Relaxed structures: amorphous SiO2/HfO2 with an oxide layer of 75% Cs and 25% Mo

Each slab has the added oxide between SiO2 below and HfO2 above. Learned potentials melted, quenched and relaxed it. DFT then relaxed only its middle, for up to 12 steps.

A slab (Cs6Hf24Mo2O105Si24), relaxed in r2SCAN:
161
Lattice="10.5 0 0 0 10.5 0 0 0 31" pbc="T T F"
O 7.549 8.555 5.389
O 10.416 8.448 5.526
O 9.002 6.321 5.571
O 5.518 10.246 5.734
O 6.22 2.295 5.921
Si 8.935 7.883 5.931
O 3.552 1.296 6.031
O 8.865 1.651 6.114
O 2.268 9.375 6.143
O 2.024 6.709 6.183
O 0.997 1.225 6.259
O 0.493 4.634 6.329
Si 5.123 1.172 6.411
O 8.237 4.099 6.381
Si 1.264 8.144 6.43
Si 6.49 9.203 6.468
Si 7.66 2.62 6.633
Si 9.44 5.14 6.599
Si 2.34 0.419 6.665
Si 1.809 5.321 7.05
Si 10.136 1.412 7.084
O 5.609 8.139 7.324
O 3.163 4.462 7.352
O 8.773 8.165 7.539
O 7.305 10.165 7.517
O 9.89 0.076 7.963
O 5.156 1.197 8.049
O 0.75 8.021 7.979
O 10.246 2.674 8.113
O 9.471 5.821 8.077
O 7.465 2.416 8.237
Si 8.641 9.618 8.241
O 2.434 0.303 8.275
O 1.423 5.681 8.603
O 5.323 3.706 8.749
Si 4.047 4.688 8.744
O 4.529 6.225 8.755
Si 0.167 6.698 8.775
Si 5.025 7.752 8.8
Si 6.013 2.256 8.946
O 3.753 8.69 9.216
Si 2.905 9.978 9.56
Si 10.371 2.358 9.771
O 8.36 9.546 9.813
O 6.146 8.068 9.944
O 1.101 3.295 10.12
O 3.317 4.533 10.182
O 10.217 7.146 10.242
O 0.287 0.888 10.361
O 1.715 9.315 10.408
O 3.637 0.583 10.499
O 6.11 1.816 10.46
O 9.036 2.673 10.639
Si 7.253 8.877 10.797
Si 2.166 3.921 11.133
Si 0.847 10.263 11.384
Si 9.72 7.704 11.688
O 8.091 7.845 11.712
O 6.659 10.064 11.74
Si 6.265 1.139 11.906
Si 3.322 1.21 11.965
O 2.914 2.759 11.993
O 10.3 9.209 12.029
O 1.361 4.905 12.107
Si 8.927 2.653 12.281
O 1.984 0.363 12.461
O 4.811 1.143 12.694
O 7.425 2.019 12.654
O 9.26 4.164 12.741
O 10.132 6.669 12.824
O 10.033 1.67 12.957
Si 0.077 5.103 13.178
Cs 2.292 7.542 14.362
Mo 0.328 1.262 14.711
O 0.522 4.98 14.653
O 0.337 10.028 14.875
O 1.896 1.875 15.109
Cs 7.586 9.591 15.298
Cs 4.804 2.885 15.706
O 9.696 1.823 15.883
O 4.28 5.865 15.961
O 5.622 0.379 16.931
O 2.315 7.273 17.254
Cs 0.077 4.545 17.461
Mo 3.861 6.514 17.523
O 5.044 7.877 17.626
Cs 10.482 9.032 17.801
O 7.601 8.895 18.355
Hf 5.76 9.678 18.373
O 3.516 4.961 18.462
Cs 2.837 1.704 18.736
O 4.209 9.87 19.739
O 9.164 3.438 20.032
O 1.423 3.79 20.004
O 9.162 6.843 20.04
O 3.917 7.041 19.997
O 1.388 10.098 20.027
O 9.145 0.03 20.102
O 6.596 0.162 20.06
O 1.4 7.001 20.135
O 6.648 3.448 20.172
O 6.686 6.829 20.183
Hf 2.603 5.344 20.388
Hf 8.019 8.609 20.357
Hf 8.041 1.724 20.552
Hf 7.989 5.154 20.601
Hf 2.712 8.668 20.556
O 4.282 1.732 21.378
O 4.229 5.007 21.529
Hf 0.166 0.001 21.601
Hf 0.22 3.39 21.609
Hf 5.316 6.941 21.61
Hf 5.244 10.476 21.606
Hf 5.371 3.328 21.719
Hf 0.033 6.944 21.672
O 9.485 8.69 21.791
O 9.424 1.744 21.939
O 9.456 5.157 21.943
O 4.154 8.706 22.003
O 6.692 8.716 21.967
O 1.383 1.704 22.09
O 1.498 5.25 22.131
O 6.742 1.664 22.152
O 6.707 5.201 22.165
O 1.465 8.669 22.17
O 5.553 3.448 23.781
O 0.305 3.451 23.771
O 0.305 6.943 23.771
O 5.554 6.945 23.78
O 0.309 10.443 23.771
O 5.558 10.444 23.779
O 2.833 3.439 23.973
O 8.08 3.444 23.976
O 2.833 6.939 23.975
O 8.082 6.942 23.976
O 2.835 10.44 23.97
O 8.083 10.442 23.972
Hf 1.723 1.689 24.255
Hf 6.97 1.692 24.265
Hf 1.719 5.19 24.258
Hf 6.968 5.193 24.266
Hf 1.722 8.688 24.255
Hf 6.971 8.693 24.264
Hf 4.303 3.438 25.365
Hf 9.558 3.443 25.358
Hf 4.305 6.939 25.365
Hf 9.559 6.941 25.36
Hf 4.305 10.439 25.362
Hf 9.559 10.441 25.356
O 0.353 1.695 25.725
O 5.601 1.692 25.736
O 0.351 5.195 25.732
O 5.598 5.193 25.739
O 0.353 8.691 25.727
O 5.6 8.691 25.736
O 3.158 1.687 25.786
O 8.413 1.692 25.786
O 3.157 5.187 25.788
O 8.411 5.192 25.789
O 3.158 8.691 25.786
O 8.412 8.694 25.787

A slab (Cs6Hf24Mo2O105Si24), relaxed in r2SCAN:
161
Lattice="10.5 0 0 0 10.5 0 0 0 31" pbc="T T F"
O 5.884 4.93 5.431
O 6.747 2.186 5.518
O 7.482 9.965 5.584
O 4.007 6.961 5.716
O 6.456 7.503 5.729
O 4.28 2.982 5.88
O 2.08 8.963 5.924
O 2.395 1.121 6
Si 5.82 3.424 6.087
O 1.711 3.65 6.084
O 1.597 6.34 6.053
Si 5.43 6.338 6.159
Si 7.099 0.85 6.384
Si 2.645 7.499 6.405
O 8.898 7.745 6.442
Si 7.484 8.54 6.395
Si 2.865 2.581 6.52
O 9.919 5.189 6.503
Si 1.023 4.974 6.695
Si 1.762 10.338 6.754
O 0.201 0.15 7.084
O 5.765 0.5 7.284
Si 9.241 6.435 7.332
O 8.332 1.097 7.404
O 6.34 3.605 7.628
O 5.428 6.012 7.774
O 7.07 8.876 7.943
O 7.943 5.783 8.024
O 2.886 7.628 8.01
O 3.097 2.569 8.12
Si 9.657 0.679 8.214
O 2.472 10.2 8.198
O 1.308 4.886 8.297
Si 6.574 5.019 8.411
O 10.321 6.966 8.454
Si 6.027 9.979 8.534
Si 3.154 8.936 8.932
O 10.076 2.051 9.008
O 4.735 9.194 9.062
O 9.445 9.969 9.256
Si 0.574 5.859 9.411
Si 3.097 3.08 9.639
O 6.641 0.228 9.811
O 6.672 4.702 9.973
O 3.675 4.573 10.058
O 1.619 2.953 10.257
O 9.954 5.073 10.28
O 2.53 8.855 10.41
Si 0.307 2.093 10.457
O 1.511 6.549 10.516
Si 9.845 9.98 10.83
O 4.014 2.399 10.859
O 0.522 0.584 10.999
O 7.171 2.323 11.218
O 10.445 8.547 11.246
Si 7.08 0.71 11.278
Si 1.495 7.969 11.296
Si 6.917 3.9 11.368
O 9.841 2.795 11.517
Si 4.065 3.932 11.563
O 8.488 10.427 11.621
Si 9.757 4.385 11.746
O 8.172 4.617 12.124
O 5.544 4.223 12.17
O 6.025 0.224 12.399
O 2.983 4.358 12.636
Cs 7.214 7.385 12.632
O 0.327 4.864 12.83
O 1.952 7.925 12.823
O 1.365 2.516 13.407
Si 1.658 4.16 13.605
O 3.289 10.027 13.574
O 0.712 10.025 13.79
Mo 5.037 10.349 13.98
Si 2.013 9.01 14.082
Mo 0.434 1.262 14.406
O 9.277 1.609 14.379
O 5.744 8.911 14.602
O 1.85 4.572 15.077
O 5.18 1.048 15.187
O 2.175 8.545 15.528
O 0.971 1.408 16.015
Cs 3.994 3.374 16.917
O 6.38 4.528 17.247
Cs 10.451 4.803 17.284
Cs 6.848 9.227 18.328
Cs 1.217 9.853 18.349
Hf 7.256 4.447 18.924
O 8.71 3.07 18.955
O 8.34 6.175 18.971
Cs 3.976 6.434 19.338
O 5.663 3.999 20.204
O 2.702 4.242 20.55
O 5.231 8.582 20.496
O 10.371 0.932 20.634
O 10.29 8.255 20.619
O 2.492 8.577 20.574
O 7.851 0.909 20.727
O 5.156 1.086 20.667
O 2.664 1.153 20.685
O 7.814 8.294 20.798
Hf 9.062 2.588 20.892
Hf 8.966 6.583 20.858
O 8.197 4.584 21.006
Hf 4.039 2.798 21.066
Hf 3.946 9.94 21.174
Hf 9.192 9.851 21.306
O 0.289 6.025 21.552
O 0.247 3.045 21.961
O 5.495 6.255 22.04
Hf 1.36 8.079 22.097
Hf 1.289 1.152 22.189
Hf 1.61 4.651 22.187
Hf 6.345 8.081 22.205
Hf 6.501 1.079 22.287
Hf 6.567 4.621 22.252
O 5.376 2.918 22.557
O 0.178 9.85 22.609
O 7.927 2.693 22.657
O 2.709 2.808 22.721
O 2.532 6.425 22.721
O 7.951 6.469 22.684
O 2.636 9.905 22.736
O 5.319 9.881 22.672
O 7.855 9.906 22.793
O 1.478 1.13 24.364
O 6.729 1.127 24.367
O 1.474 4.617 24.375
O 6.725 4.617 24.369
O 1.476 8.116 24.364
O 6.727 8.118 24.362
O 4.002 1.12 24.555
O 9.252 1.124 24.563
O 3.999 4.616 24.569
O 9.25 4.621 24.572
O 3.998 8.114 24.553
O 9.25 8.122 24.56
Hf 2.887 9.868 24.842
Hf 8.137 9.872 24.85
Hf 2.883 2.868 24.855
Hf 8.134 2.871 24.857
Hf 2.882 6.365 24.854
Hf 8.134 6.37 24.851
Hf 0.222 1.121 25.949
Hf 5.468 1.117 25.946
Hf 0.219 8.12 25.947
Hf 5.467 8.115 25.941
Hf 0.218 4.62 25.958
Hf 5.47 4.615 25.951
O 1.51 2.867 26.328
O 6.758 2.869 26.326
O 1.509 6.372 26.325
O 6.758 6.369 26.318
O 1.51 9.872 26.309
O 6.758 9.868 26.313
O 4.319 2.863 26.381
O 9.571 2.87 26.385
O 4.32 6.37 26.377
O 9.569 6.375 26.379
O 4.32 9.865 26.367
O 9.571 9.871 26.378

A slab (Cs6Hf24Mo2O105Si24), relaxed in r2SCAN:
161
Lattice="10.5 0 0 0 10.5 0 0 0 31" pbc="T T F"
O 0.84 8.941 5.402
O 9.098 7.178 5.644
O 5.346 7.885 5.721
O 3.725 9.862 5.665
O 8.989 4.465 5.906
O 6.382 10.398 5.856
O 1.665 0.791 5.969
O 8.192 1.866 6.061
O 2.261 3.598 6.133
O 4.191 5.452 6.097
O 6.791 5.821 6.122
Si 2.143 9.735 6.106
Si 9.937 8.491 6.181
Si 5.168 9.394 6.289
O 8.937 9.77 6.27
Si 8.383 5.905 6.391
Si 5.375 6.476 6.519
Si 7.77 0.373 6.569
Si 1.586 2.216 6.731
Si 9.028 3.075 6.758
O 0.037 2.566 6.937
Si 2.922 4.879 6.925
O 1.899 6.135 7.164
O 2.336 8.826 7.467
O 10.449 7.977 7.635
Si 1.474 7.513 7.944
O 5.347 9.317 7.917
O 8.534 5.994 8.016
O 2.355 1.893 8.117
O 5.153 6.781 8.116
O 7.542 0.557 8.165
O 8.458 3.424 8.256
O 3.437 4.273 8.356
Si 5.214 8.133 9.032
Si 8.52 4.809 9.126
Si 2.932 2.97 9.171
O 1.695 7.27 9.508
Si 8.067 0.855 9.629
O 9.697 0.822 9.666
O 3.838 8.526 9.782
O 9.888 4.886 9.993
O 1.314 9.758 10.002
O 4.046 2.235 10.101
O 1.75 3.4 10.179
O 7.322 4.975 10.214
O 6.237 7.878 10.268
O 7.429 2.126 10.42
Si 2.319 8.517 10.352
O 7.572 10.103 10.52
Si 0.186 0.12 10.756
O 0.904 1.262 11.605
Si 10.375 5.2 11.562
Si 4.018 1.714 11.671
Si 1.394 2.783 11.651
Cs 3.648 5.5 11.73
O 3.777 0.145 11.829
Si 7.526 5.141 11.838
O 1.034 6.173 11.861
Si 6.268 7.835 11.918
O 2.445 8.443 11.943
O 9.787 9.804 11.856
Si 7.033 2.189 12.007
Si 8.18 9.993 12.018
O 0.239 3.706 12.234
O 5.455 2.053 12.293
O 8.967 5.682 12.259
O 6.447 6.258 12.324
O 2.856 2.631 12.396
O 7.344 3.684 12.536
O 4.92 8.371 12.571
O 7.504 8.659 12.593
O 7.818 0.934 12.73
Si 3.57 9.31 12.808
O 3.122 9.513 14.271
Cs 0.976 7.369 14.604
Cs 0.784 0.827 15.082
O 0.407 3.874 15.74
O 3.158 3.905 15.903
O 9.937 9.128 16.505
Cs 5.918 2.835 16.576
O 8.681 1.032 16.903
Mo 1.714 3.831 16.886
Cs 4.337 7.019 16.886
Cs 9.035 6.13 17.015
O 1.637 2.126 17.587
O 6.437 5.291 17.668
O 1.598 5.459 17.684
O 7.444 9.054 17.739
Mo 8.964 10.02 17.691
O 10.347 10.091 19.033
O 0.251 3.725 19.412
O 5.428 7.259 19.434
O 5.455 0.171 19.491
O 7.99 0.232 19.542
O 5.44 3.392 19.493
O 2.76 3.702 19.495
O 0.188 7.136 19.5
O 2.465 0.096 19.594
O 7.941 3.527 19.56
Hf 6.625 5.311 19.569
O 7.932 7.061 19.583
O 2.704 7.216 19.555
Hf 1.548 2.028 19.7
Hf 6.645 8.835 19.822
Hf 1.427 5.438 19.857
Hf 1.392 8.802 19.946
Hf 6.631 1.848 20.059
O 10.479 1.726 20.945
Hf 4.038 0.116 21.032
Hf 4.109 3.629 21.046
Hf 9.33 3.638 20.991
Hf 4.117 7.138 21.035
Hf 9.322 0.074 21.08
O 5.191 5.371 21.106
Hf 9.286 7.045 21.056
O 10.489 5.363 21.3
O 5.208 8.912 21.305
O 2.705 1.925 21.427
O 0 8.906 21.367
O 7.936 8.882 21.446
O 5.221 1.823 21.469
O 7.994 5.317 21.476
O 2.706 5.388 21.489
O 2.701 8.874 21.523
O 8.004 1.839 21.561
O 3.863 0.111 23.178
O 9.111 0.108 23.169
O 3.865 3.609 23.178
O 9.113 3.62 23.17
O 3.866 7.115 23.177
O 9.116 7.106 23.17
O 1.337 0.114 23.364
O 6.585 0.114 23.366
O 1.339 3.614 23.364
O 6.587 3.614 23.365
O 1.342 7.114 23.369
O 6.59 7.112 23.363
Hf 2.456 1.863 23.66
Hf 7.702 1.863 23.653
Hf 2.459 5.363 23.661
Hf 7.71 5.363 23.655
Hf 2.458 8.864 23.662
Hf 7.705 8.863 23.652
Hf 5.121 0.111 24.761
Hf 10.369 0.111 24.753
Hf 5.124 3.611 24.76
Hf 10.371 3.612 24.754
Hf 5.127 7.111 24.758
Hf 10.371 7.11 24.756
O 3.83 1.861 25.132
O 9.079 1.864 25.118
O 3.835 5.364 25.13
O 9.082 5.365 25.131
O 3.833 8.864 25.134
O 9.081 8.86 25.122
O 1.02 1.862 25.182
O 6.273 1.863 25.185
O 1.024 5.361 25.184
O 6.277 5.362 25.183
O 1.021 8.864 25.186
O 6.275 8.861 25.182

A slab (Cs6Hf24Mo2O105Si24), relaxed in r2SCAN:
161
Lattice="10.5 0 0 0 10.5 0 0 0 31" pbc="T T F"
O 9.739 0.756 5.388
O 1.187 9.284 5.518
O 9.006 8.667 5.716
O 8.738 3.546 5.815
O 8.251 6.157 5.8
Si 10.173 9.781 5.975
O 3.973 8.956 6.117
O 6.047 0.08 6.233
O 2.245 6.961 6.175
Si 9.345 2.083 6.299
O 5.645 2.652 6.325
O 3.972 4.904 6.324
O 6.487 8.022 6.386
Si 2.411 8.58 6.39
Si 8.047 7.609 6.513
Si 8.325 4.835 6.737
O 3.032 2.526 6.843
Si 5.438 9.182 6.793
Si 6.451 1.424 7.037
O 0.265 2.458 6.965
Si 4.377 3.445 6.956
Si 2.793 5.747 7.103
O 8.058 1.578 7.159
Si 1.647 2.975 7.597
O 1.712 4.614 7.575
O 6.914 4.845 7.584
O 10.213 9.863 7.596
O 9.506 5.06 7.849
O 2.159 9.079 7.926
O 8.411 7.379 8.122
O 3.34 6.514 8.416
O 5.422 9.258 8.436
O 4.755 3.789 8.517
O 0.404 7.352 8.519
Si 0.667 8.96 8.539
O 5.941 1.275 8.57
Si 9.608 6.411 8.748
O 1.731 2.239 9.027
Si 6.05 4.673 8.965
Si 5.869 10.436 9.465
O 5.457 6.021 9.724
Si 3.877 6.499 9.942
O 7.019 3.925 10.042
O 0.281 9.384 10.004
O 7.335 10.162 10.146
O 10.405 3.467 10.323
O 9.626 6.005 10.325
Si 1.128 2.412 10.493
O 4.837 0.249 10.665
O 3.105 5.352 10.771
O 3.54 7.886 10.766
O 0.632 1.099 11.248
Si 10.049 4.733 11.26
O 2.276 2.978 11.44
Si 0.293 10.052 11.442
O 7.913 1.877 11.53
Si 7.416 3.433 11.542
Si 7.808 0.252 11.596
Si 2.485 4.487 11.962
O 9.242 10.055 12.034
O 8.696 4.333 12.088
O 0.888 5.009 12.197
O 1.447 9.237 12.24
Si 4.978 0.219 12.288
Si 2.93 8.387 12.272
O 6.154 3.665 12.518
O 6.571 10.397 12.617
O 4.009 9.534 12.807
O 4.543 1.625 12.958
O 3.589 4.205 13.121
O 2.782 7.197 13.277
Si 4.878 3.17 13.455
Cs 10.468 7.183 14.369
Cs 5.163 6.413 14.68
O 5.156 3.297 14.988
Cs 3.205 1.173 15.902
O 6.193 0.272 16.696
O 10.209 7.971 17.041
Cs 6.926 2.934 17.233
O 5.938 8.12 17.159
O 1.846 3.5 17.568
Cs 2.65 7.96 17.61
Mo 6.066 9.638 17.986
O 4.329 2.446 18.296
O 3.853 5.247 18.495
Hf 9.843 8.976 18.596
O 4.372 9.908 18.614
O 0.619 10.448 18.646
Mo 3.1 3.629 18.728
O 7.839 9.578 18.724
Cs 7.811 6.145 18.983
O 6.168 0.698 19.764
O 10.21 7.511 20.02
O 2.524 2.042 20.096
O 5.612 7.586 20.186
O 9.545 1.9 20.304
O 5.773 4.605 20.313
Hf 4.202 0.674 20.44
O 2.482 4.546 20.431
O 9.887 4.689 20.378
O 2.576 7.116 20.421
O 2.53 9.972 20.531
Hf 0.788 0.665 20.598
O 9.575 9.899 20.634
Hf 7.938 0.667 20.698
Hf 4.366 6.055 20.686
Hf 0.86 5.967 20.851
O 4.452 2.238 21.774
Hf 9.53 3.408 21.83
O 7.611 2.266 21.85
O 7.879 7.482 21.912
Hf 2.58 3.23 22.006
Hf 6.12 3.646 21.991
Hf 6.093 8.396 21.988
Hf 9.598 8.434 22.003
Hf 2.592 8.551 21.959
O 0.848 2.194 22.07
O 4.511 9.953 22.126
O 0.825 7.353 22.336
O 4.328 7.365 22.342
O 7.631 10.003 22.325
O 4.27 4.757 22.425
O 0.858 9.936 22.402
O 0.889 4.696 22.461
O 7.842 4.673 22.467
O 2.584 3.566 24.072
O 6.072 3.563 24.075
O 9.559 3.565 24.069
O 2.594 8.817 24.065
O 6.083 8.815 24.07
O 9.574 8.816 24.067
O 2.579 0.845 24.258
O 6.077 0.845 24.267
O 9.575 0.843 24.26
O 2.582 6.092 24.268
O 6.077 6.094 24.273
O 9.576 6.091 24.267
Hf 0.828 10.234 24.545
Hf 4.33 10.23 24.548
Hf 0.826 4.985 24.552
Hf 4.329 4.979 24.561
Hf 7.823 4.979 24.558
Hf 7.825 10.229 24.551
Hf 2.576 2.315 25.653
Hf 6.074 2.316 25.66
Hf 9.571 2.317 25.652
Hf 2.584 7.57 25.652
Hf 6.082 7.57 25.659
Hf 9.58 7.568 25.653
O 0.818 3.615 26.019
O 4.323 3.613 26.037
O 7.817 3.613 26.036
O 0.835 8.868 26.016
O 4.334 8.867 26.028
O 7.83 8.866 26.03
O 0.825 1.175 26.07
O 4.321 1.17 26.076
O 7.826 1.17 26.078
O 0.83 6.428 26.076
O 4.329 6.425 26.084
O 7.833 6.423 26.082

A slab (Cs6Hf24Mo2O105Si24), relaxed in r2SCAN:
161
Lattice="10.5 0 0 0 10.5 0 0 0 30" pbc="T T F"
O 0.157 7.94 5.022
O 8.508 2.124 5.055
O 2.84 7.321 5.105
O 8 7.351 5.066
O 0.565 1.267 5.209
O 2.162 9.77 5.219
O 5.884 2.443 5.294
O 5.411 6.386 5.27
O 3.276 1.653 5.426
O 7.429 4.682 5.423
O 9.048 9.944 5.421
Si 1.643 8.293 5.602
Si 9.534 1 5.688
Si 7.337 3.072 5.728
Si 6.974 6.236 5.741
Si 9.2 8.319 5.672
Si 1.981 0.748 5.835
Si 3.934 6.487 5.964
Si 4.66 1.943 6.244
O 3.195 5.057 6.189
O 4.979 0.571 7.06
O 1.437 8.235 7.199
O 9.583 1.3 7.291
O 7.467 2.858 7.336
O 4.41 3.12 7.333
O 7.012 6.582 7.343
O 9.196 7.953 7.275
O 4.149 7.168 7.406
O 1.915 0.639 7.48
Si 3.121 4.091 7.477
O 1.792 3.168 7.609
O 7.395 0.229 7.906
Si 8.22 1.629 8.095
Si 5.835 0.018 8.313
Si 8.152 7.243 8.303
O 5.479 8.945 8.501
Si 1.863 1.843 8.572
O 3.103 4.992 8.81
Si 4.369 7.856 8.823
Si 1.476 8.354 8.769
O 8.692 5.987 9.213
O 0.941 6.919 9.335
O 7.83 8.391 9.345
O 2.993 8.584 9.297
O 3.185 1.987 9.489
O 0.541 9.448 9.518
O 0.65 1.788 9.631
O 8.501 2.155 9.565
O 5.709 0.655 9.817
O 4.659 6.684 9.972
Si 3.647 5.418 10.253
Si 8.68 5.712 10.812
Si 1.011 6.633 10.915
Si 7.811 8.553 10.939
Si 3.54 2.547 10.977
O 4.188 4.063 10.952
Si 8.319 2.631 11.08
Si 0.242 9.407 11.121
Si 0.696 1.804 11.248
O 8.059 4.26 11.185
O 2.419 5.902 11.244
O 10.242 5.721 11.357
O 9.17 9.316 11.419
O 6.562 9.399 11.369
O 7.888 6.978 11.517
Si 5.918 0.565 11.644
O 4.486 1.559 11.743
O 2.034 2.612 11.735
O 0.97 8.062 11.719
O 0.837 0.26 11.787
O 7.194 1.731 11.761
O 9.805 2.43 11.801
O 5.72 0.139 13.222
Cs 6.146 7.973 14.012
Cs 3.046 0.568 14.164
Cs 1.246 5.166 14.186
Cs 7.489 1.789 14.792
O 3.539 3.356 14.763
O 9.624 7.743 14.752
O 0.046 10.379 15.146
O 6.083 4.344 15.612
O 3.695 5.87 15.932
Mo 9.744 9.047 15.889
Mo 4.384 4.251 16.003
O 8.032 9.529 16.384
Cs 8.034 6.192 17.217
O 0.161 8.443 17.313
O 4.052 3.398 17.581
Cs 3.507 8.195 17.718
O 7.205 1.585 17.905
Hf 7.31 10.108 18.279
O 6.489 8.251 18.609
O 6.45 4.775 18.982
O 1.821 9.895 19.221
O 1.912 2.008 19.287
O 9.005 9.911 19.275
O 9.404 1.98 19.402
Hf 7.502 2.968 19.351
O 9.189 4.421 19.36
O 5.599 10.361 19.395
O 2.109 4.554 19.452
Hf 0.258 8.631 19.475
Hf 3.57 3.09 19.552
O 9.447 7.175 19.79
Hf 0.376 3.236 19.928
O 5.537 2.702 19.989
O 1.627 7.299 19.986
O 4.354 6.764 20.487
Hf 5.791 8.376 20.505
Hf 2.046 0.465 20.831
Hf 5.762 5.214 20.766
Hf 9.197 0.617 20.944
Hf 8.921 5.724 20.912
Hf 2.428 5.867 20.931
O 7.476 1.621 20.991
O 7.036 6.78 21.001
Hf 5.531 0.899 21.068
O 3.638 1.658 21.084
O 3.895 4.338 21.316
O 0.284 9.615 21.339
O 0.428 1.754 21.354
O 7.466 4.241 21.41
O 0.369 4.7 21.394
O 4.131 9.567 21.392
O 7.176 9.582 21.422
O 2.139 0.3 23.048
O 5.636 0.308 23.044
O 9.133 0.303 23.045
O 2.138 5.552 23.049
O 5.635 5.559 23.047
O 9.137 5.553 23.044
O 2.136 3.023 23.241
O 5.635 3.031 23.239
O 9.137 3.026 23.241
O 2.136 8.273 23.242
O 5.636 8.281 23.245
O 9.136 8.276 23.235
Hf 0.387 4.14 23.53
Hf 3.885 4.143 23.53
Hf 7.386 4.144 23.527
Hf 0.387 9.389 23.527
Hf 3.884 9.392 23.532
Hf 7.387 9.394 23.528
Hf 2.135 1.554 24.632
Hf 5.635 1.557 24.629
Hf 9.134 1.555 24.63
Hf 2.135 6.803 24.634
Hf 5.635 6.807 24.633
Hf 9.135 6.806 24.628
O 0.384 0.259 24.999
O 3.887 0.261 25.005
O 7.386 0.262 25.003
O 0.386 5.51 25.002
O 3.887 5.511 25.005
O 7.386 5.512 25.001
O 0.386 2.701 25.059
O 3.885 2.703 25.056
O 7.385 2.704 25.054
O 0.383 7.952 25.056
O 3.884 7.953 25.06
O 7.389 7.954 25.055

A slab (Cs6Hf24Mo2O105Si24), relaxed in r2SCAN:
161
Lattice="10.5 0 0 0 10.5 0 0 0 31" pbc="T T F"
O 2.934 7.616 5.267
O 2.021 5.082 5.421
O 2.283 10.496 5.635
O 10.009 3.853 5.786
O 4.697 5.555 5.825
O 1.854 2.555 6.04
O 7.084 4.106 6.042
Si 3.159 6.142 5.951
Si 2.674 8.983 6.149
Si 1.091 3.98 6.219
O 6.705 0.15 6.399
Si 2.622 1.268 6.619
O 4.266 1.364 6.607
Si 8.585 3.684 6.632
O 9.384 10.019 6.596
Si 6.032 5.204 6.715
O 4.204 9.258 6.726
Si 5.177 0.056 7.006
O 8.49 2.088 6.976
O 6.965 6.523 6.969
O 1.292 8.655 6.981
Si 8.154 0.487 7.127
O 9.471 7.399 7.199
Si 10.236 8.835 7.392
O 2.877 6.383 7.538
O 1.141 4.42 7.785
O 8.774 4.814 7.813
Si 8.352 6.4 7.831
O 2.164 1.002 8.179
O 5.543 4.683 8.189
Si 2.068 5.465 8.601
O 5.476 10.496 8.569
O 8.065 0.122 8.705
O 10.206 9.215 8.972
O 8.024 6.881 9.32
O 3.163 4.609 9.396
Si 4.755 4.757 9.641
O 1.15 6.34 9.617
Si 2.486 0.64 9.731
Si 9.119 10.125 9.813
Si 5.31 10.386 10.146
O 2.078 9.622 10.198
O 3.969 0.784 10.315
O 5.005 6.22 10.308
O 1.559 1.667 10.531
O 5.232 8.8 10.501
O 9.598 0.938 10.637
O 5.121 3.589 10.691
Si 8.326 7.447 10.787
O 8.535 9.046 10.872
O 6.461 0.56 11.05
Si 0.715 6.413 11.189
Si 5.446 7.401 11.308
O 9.602 6.651 11.361
Si 0.402 1.267 11.571
O 7.03 7.151 11.697
Cs 8.007 3.829 11.811
Si 1.839 9.267 11.775
O 1.013 5.021 11.887
O 1.386 7.717 11.891
Si 4.615 3.408 12.315
O 0.691 10.324 12.31
O 2.974 3.381 12.367
O 0.347 2.545 12.548
Si 6.272 0.817 12.683
O 4.661 7.514 12.709
O 3.096 9.568 12.707
O 5.062 1.897 12.785
Si 1.49 3.793 12.898
O 5.35 4.497 13.162
O 5.658 9.898 13.274
O 7.596 1.179 13.453
Si 4.359 8.924 13.535
Cs 8.328 8.874 14.307
O 1.333 4.137 14.406
O 4.097 8.737 15.063
Cs 3.865 5.654 15.267
Cs 9.519 2.771 15.441
Cs 5.242 0.919 16.118
O 8.094 6.109 16.131
Cs 1.831 9.053 16.738
O 0.213 6.215 17.173
O 2.268 3.799 17.62
Mo 8.971 6.037 17.597
O 0.185 1.057 17.698
O 7.816 9.95 17.701
O 8.75 4.437 18.336
O 2.9 6.934 18.313
O 3.29 0.754 18.354
Hf 1.802 2.043 18.506
Hf 1.64 5.416 18.537
O 5.609 8.038 18.559
O 8.497 7.427 18.658
Mo 6.828 9.279 19.013
Hf 9.699 0.386 19.299
O 5.776 0.148 19.352
O 0.742 3.399 19.838
O 8.862 2.024 19.887
O 0.136 5.867 19.977
Hf 4.033 7.356 20.005
O 0.06 9.092 20.016
O 1.028 0.862 20.137
O 3.088 2.439 20.222
O 2.799 5.435 20.213
O 5.376 5.671 20.236
O 8.14 9.491 20.275
Hf 3.999 0.56 20.352
O 3.103 9.171 20.412
Hf 9.263 3.903 20.462
O 8.215 5.709 20.717
Hf 9.419 7.515 20.654
Hf 4.369 4.041 20.863
O 5.568 2.474 20.978
O 5.892 8.147 21.105
Hf 1.349 2.293 21.665
Hf 1.236 9.539 21.71
Hf 1.523 5.704 21.801
Hf 6.632 6.303 21.78
O 0.664 7.502 21.822
O 2.637 0.638 22.04
O 5.092 0.159 22.137
O 2.809 3.925 22.122
O 3.466 6.958 22.055
O 8.135 3.345 22.172
O 0.111 4.027 22.173
O 8.206 7.831 22.248
O 0.005 0.594 22.339
O 5.384 4.526 22.703
Hf 6.436 2.44 22.8
Hf 6.392 9.278 22.908
O 7.398 0.721 23.107
O 7.865 5.669 23.403
O 5.889 7.213 23.595
O 2.362 9.021 23.593
O 1.998 2.377 23.719
O 2.216 5.637 23.733
O 10.373 8.996 23.717
Hf 3.574 0.385 23.855
Hf 9.18 0.242 24.008
O 4.622 2.203 24.008
Hf 3.516 3.998 24.033
Hf 9.213 4.065 23.973
O 10.259 5.855 23.971
Hf 3.805 7.422 24.042
O 9.868 2.161 24.212
O 4.801 9.346 24.28
Hf 8.875 7.364 24.378
O 7.872 9.158 24.376
O 7.303 3.577 24.753
Hf 6.43 5.441 24.832
O 4.435 5.588 25.093
Hf 1.181 9.095 25.306
Hf 1.005 2.21 25.413
Hf 1.119 5.748 25.432
O 2.393 0.426 25.518
O 10.389 0.245 25.7
O 2.385 3.852 25.741
O 2.474 7.473 25.672
O 10.409 4.035 25.753
O 7.705 6.568 25.783
O 10.447 7.505 25.857
